Relaxed crystal structures

Ca3Zr4As3 (Im-3m), relaxed in r2SCAN:
{"group": "Im-3m", "cell": {"a": 9.967}, "sites": [["Ca", "12d", 0.25, 0, 0.5], ["Zr", "16f", 0.1648, 0.1648, 0.1648], ["As", "12e", 0.3101, 0, 0]]}

Ca3Zr4As3 (Cmmm), relaxed in r2SCAN:
{"group": "Cmmm", "cell": {"a": 4.251, "b": 27.751, "c": 4.236}, "sites": [["Ca", "2a", 0, 0, 0], ["As", "2c", 0.5, 0, 0.5], ["As", "4i", 0, 0.1342, 0], ["Ca", "4j", 0.5, 0.1014, 0.5], ["Zr", "4i", 0.5, 0.2075, 0], ["Zr", "4j", 0, 0.2067, 0.5]]}

CaZrAs (I4/mmm), relaxed in r2SCAN:
{"group": "I4/mmm", "cell": {"a": 4.168, "c": 16.055}, "sites": [["Zr", "4c", 0, 0.5, 0], ["Ca", "4e", 0, 0, 0.3241], ["As", "4e", 0, 0, 0.1283]]}

CaZrAs (P4/nmm), relaxed in r2SCAN:
{"group": "P4/nmm", "origin": 1, "cell": {"a": 4.201, "c": 7.946}, "sites": [["Zr", "2a", 0, 0, 0], ["Ca", "2c", 0, 0.5, 0.6508], ["As", "2c", 0, 0.5, 0.2556]]}

Ca3Zr4As3 (Cmcm), relaxed in r2SCAN:
{"group": "Cmcm", "cell": {"a": 4.214, "b": 52.427, "c": 4.249}, "sites": [["Zr", "4c", 0, 0.022, 0.25], ["Zr", "4c", 0, 0.4776, 0.25], ["As", "4c", 0, 0.9369, 0.25], ["Ca", "4c", 0, 0.5763, 0.25], ["Ca", "4c", 0, 0.8785, 0.25], ["As", "4c", 0, 0.6359, 0.25], ["Zr", "4c", 0, 0.1745, 0.25], ["Zr", "4c", 0, 0.3256, 0.25], ["As", "4c", 0, 0.7869, 0.25], ["Ca", "4c", 0, 0.7272, 0.25]]}

Ca3Zr4As3 (C2/m), relaxed in r2SCAN:
{"group": "C2/m", "cell": {"a": 27.186, "b": 4.036, "c": 9.009, "beta": 108.01}, "sites": [["Zr", "4i", 0.2861, 0, 0.977], ["Zr", "4i", 0.8599, 0, 0.9324], ["Zr", "4i", 0.4404, 0, 0.9053], ["Zr", "4i", 0.0216, 0, 0.8133], ["As", "4i", 0.1016, 0, 0.3306], ["As", "4i", 0.2507, 0, 0.2581], ["As", "4i", 0.3962, 0, 0.162], ["Ca", "4i", 0.5566, 0, 0.489], ["Ca", "4i", 0.69, 0, 0.3834], ["Ca", "4i", 0.8369, 0, 0.2936]]}

Ca3Zr4As3 (P4/nbm), relaxed in r2SCAN:
{"group": "P4/nbm", "origin": 1, "cell": {"a": 6.289, "c": 24.689}, "sites": [["Zr", "8m", 0.1568, 0.6568, 0.0566], ["Zr", "8m", 0.3396, 0.8396, 0.1706], ["As", "4g", 0, 0, 0.1132], ["As", "4h", 0, 0.5, 0.2677], ["Ca", "4g", 0, 0, 0.2906], ["As", "4g", 0, 0, 0.4129], ["Ca", "4h", 0, 0.5, 0.3855], ["Ca", "4f", 0.25, 0.25, 0.5]]}

Ca3Zr4As3 (P4/nmm), relaxed in r2SCAN:
{"group": "P4/nmm", "origin": 1, "cell": {"a": 4.215, "c": 105.265}, "sites": [["Zr", "2a", 0, 0, 0], ["Zr", "2c", 0, 0.5, 0.0251], ["Zr", "2c", 0, 0.5, 0.9767], ["Zr", "4f", 0, 0, 0.0474], ["Zr", "4f", 0, 0, 0.1232], ["Zr", "4f", 0, 0, 0.1985], ["Zr", "4f", 0, 0, 0.2739], ["Zr", "4f", 0, 0, 0.3493], ["Zr", "4f", 0, 0, 0.4246], ["Zr", "2b", 0, 0, 0.5], ["As", "2c", 0, 0.5, 0.0674], ["Ca", "2c", 0, 0.5, 0.0968], ["Ca", "2c", 0, 0.5, 0.9258], ["As", "2c", 0, 0.5, 0.8961], ["As", "2c", 0, 0.5, 0.1424], ["Ca", "2c", 0, 0.5, 0.1722], ["Ca", "2c", 0, 0.5, 0.8505], ["As", "2c", 0, 0.5, 0.8207], ["As", "2c", 0, 0.5, 0.2178], ["Ca", "2c", 0, 0.5, 0.2476], ["Ca", "2c", 0, 0.5, 0.7752], ["As", "2c", 0, 0.5, 0.7454], ["As", "2c", 0, 0.5, 0.2932], ["Ca", "2c", 0, 0.5, 0.3229], ["Ca", "2c", 0, 0.5, 0.6998], ["As", "2c", 0, 0.5, 0.67], ["As", "2c", 0, 0.5, 0.3685], ["Ca", "2c", 0, 0.5, 0.3983], ["Ca", "2c", 0, 0.5, 0.6244], ["As", "2c", 0, 0.5, 0.5946], ["As", "2c", 0, 0.5, 0.4439], ["Ca", "2c", 0, 0.5, 0.4737], ["Ca", "2c", 0, 0.5, 0.5491], ["As", "2c", 0, 0.5, 0.5193]]}

Ca3Zr4As3 (P21/m), relaxed in r2SCAN:
{"group": "P2_1/m", "cell": {"a": 13.074, "b": 3.607, "c": 10.622, "beta": 98.55}, "sites": [["Zr", "2e", 0.0846, 0.25, 0.0795], ["Zr", "2e", 0.3106, 0.25, 0.0482], ["Zr", "2e", 0.5428, 0.25, 0.1174], ["Zr", "2e", 0.8654, 0.25, 0.1405], ["As", "2e", 0.2229, 0.75, 0.2356], ["As", "2e", 0.5575, 0.75, 0.328], ["As", "2e", 0.8992, 0.75, 0.3415], ["Ca", "2e", 0.0799, 0.25, 0.38], ["Ca", "2e", 0.3934, 0.25, 0.373], ["Ca", "2e", 0.7285, 0.25, 0.3678]]}

CaZrAs (Cmme), relaxed in r2SCAN:
{"group": "Cmme", "cell": {"a": 6.09, "b": 5.8, "c": 8.529}, "sites": [["Zr", "4c", 0, 0, 0], ["As", "4g", 0, 0.25, 0.2842], ["Ca", "4g", 0, 0.25, 0.6384]]}

Ca3Zr4As3 (I4/mmm), relaxed in r2SCAN:
{"group": "I4/mmm", "cell": {"a": 4.278, "c": 50.181}, "sites": [["Ca", "4c", 0, 0.5, 0], ["As", "4e", 0, 0, 0.0436], ["Ca", "4e", 0, 0, 0.4426], ["Ca", "4e", 0, 0, 0.1037], ["As", "4e", 0, 0, 0.3815], ["Zr", "8g", 0, 0.5, 0.1597], ["As", "4e", 0, 0, 0.2036], ["Zr", "4e", 0, 0, 0.2961], ["Zr", "4d", 0, 0.5, 0.25]]}

Zr3As (I4/mmm), relaxed in r2SCAN:
{"group": "I4/mmm", "cell": {"a": 4.184, "c": 9.426}, "sites": [["As", "2a", 0, 0, 0], ["Zr", "2b", 0, 0, 0.5], ["Zr", "4d", 0, 0.5, 0.25]]}

Ca3Zr2As3 (I4/mmm), relaxed in r2SCAN:
{"group": "I4/mmm", "cell": {"a": 4.197, "c": 22.929}, "sites": [["Ca", "2a", 0, 0, 0], ["As", "2b", 0, 0, 0.5], ["As", "4e", 0, 0, 0.1653], ["Ca", "4e", 0, 0, 0.3767], ["Zr", "4d", 0, 0.5, 0.25]]}
